Relaxed structures from a DFT study of the reaction Ru(C2H5)Cp(CO)2* + H* → RuCp(CO)2* + C2H6* on Ru(0001) precovered with 10.1 H per nm²

They can include metastable forms and reference structures, such as a clean host or a free molecule. Learned potentials proposed many of the starting structures, and made any amorphous part.

A slab (H16Ru100), relaxed in rev-vdW-DF2 with the first 50 atoms held:
116
Lattice="13.5531 0 0 -6.7765 11.7373 0 0 0 25" pbc="T T F"
Ru 0 1.565 6
Ru 2.711 1.565 6
Ru 5.421 1.565 6
Ru 8.132 1.565 6
Ru 10.842 1.565 6
Ru -1.355 3.912 6
Ru 1.355 3.912 6
Ru 4.066 3.912 6
Ru 6.777 3.912 6
Ru 9.487 3.912 6
Ru -2.711 6.26 6
Ru 0 6.26 6
Ru 2.711 6.26 6
Ru 5.421 6.26 6
Ru 8.132 6.26 6
Ru -4.066 8.607 6
Ru -1.355 8.607 6
Ru 1.355 8.607 6
Ru 4.066 8.607 6
Ru 6.776 8.607 6
Ru -5.421 10.955 6
Ru -2.711 10.955 6
Ru 0 10.955 6
Ru 2.711 10.955 6
Ru 5.421 10.955 6
Ru 1.355 0.782 8.138
Ru 4.066 0.782 8.138
Ru 6.777 0.782 8.138
Ru 9.487 0.782 8.138
Ru 12.198 0.782 8.138
Ru 0 3.13 8.138
Ru 2.711 3.13 8.138
Ru 5.421 3.13 8.138
Ru 8.132 3.13 8.138
Ru 10.843 3.13 8.138
Ru -1.355 5.477 8.138
Ru 1.355 5.477 8.138
Ru 4.066 5.477 8.138
Ru 6.777 5.477 8.138
Ru 9.487 5.477 8.138
Ru -2.711 7.825 8.138
Ru 0 7.825 8.138
Ru 2.711 7.825 8.138
Ru 5.421 7.825 8.138
Ru 8.132 7.825 8.138
Ru -4.066 10.172 8.138
Ru -1.355 10.172 8.138
Ru 1.355 10.172 8.138
Ru 4.066 10.172 8.138
Ru 6.777 10.172 8.138
Ru 0.003 1.565 10.265
Ru 2.716 1.565 10.27
Ru 5.429 1.567 10.262
Ru 8.126 1.568 10.261
Ru 10.841 1.563 10.262
Ru -1.354 3.912 10.269
Ru 1.359 3.909 10.264
Ru 4.074 3.909 10.25
Ru 6.777 3.905 10.261
Ru 9.486 3.913 10.258
Ru -2.71 6.26 10.268
Ru 0.001 6.258 10.27
Ru 2.716 6.258 10.262
Ru 5.422 6.257 10.271
Ru 8.13 6.26 10.262
Ru -4.064 8.608 10.265
Ru -1.356 8.607 10.265
Ru 1.357 8.607 10.264
Ru 4.068 8.607 10.263
Ru 6.776 8.607 10.263
Ru -5.419 10.955 10.265
Ru -2.707 10.954 10.27
Ru 0 10.96 10.251
Ru 2.708 10.955 10.272
Ru 5.422 10.953 10.262
Ru 4.101 0.798 12.345
Ru 6.777 0.778 12.321
Ru 9.456 0.801 12.344
Ru 5.419 3.131 12.322
Ru 8.128 3.127 12.322
Ru 2.746 3.152 12.343
Ru 4.062 5.439 12.343
Ru 6.78 5.44 12.345
Ru -1.317 10.188 12.342
Ru 1.321 10.184 12.341
Ru 1.377 0.791 12.395
Ru 12.178 0.794 12.391
Ru 0.021 3.144 12.391
Ru 10.809 3.126 12.361
Ru 9.467 5.449 12.361
Ru -1.351 5.476 12.392
Ru 1.375 5.464 12.364
Ru -2.686 7.833 12.392
Ru 0 7.845 12.364
Ru 2.692 7.813 12.391
Ru 5.424 7.802 12.395
Ru 8.133 7.803 12.389
Ru -4.046 10.185 12.394
Ru 4.045 10.186 12.395
Ru 6.775 10.172 12.388
H -0.003 0.006 13.414
H 2.736 0.017 13.428
H 10.812 0.016 13.426
H 12.178 2.341 13.414
H 1.386 2.356 13.42
H 0.018 4.685 13.437
H 10.794 4.668 13.426
H 4.067 7.017 13.413
H 6.773 7.012 13.425
H 9.471 7.03 13.413
H -1.356 7.063 13.437
H 1.374 7.053 13.432
H -5.42 9.387 13.414
H -2.688 9.412 13.421
H 2.688 9.404 13.413
H 5.412 9.387 13.416
